Relaxed crystal structures

CdAsP (P41212), relaxed in r2SCAN+rVV10:
{"group": "P4_12_12", "cell": {"a": 5.454, "c": 20.092}, "sites": [["Cd", "8b", 0.1371, 0.6205, 0.0439], ["As", "8b", 0.991, 0.978, 0.1262], ["P", "8b", 0.8096, 0.2891, 0.0633]]}
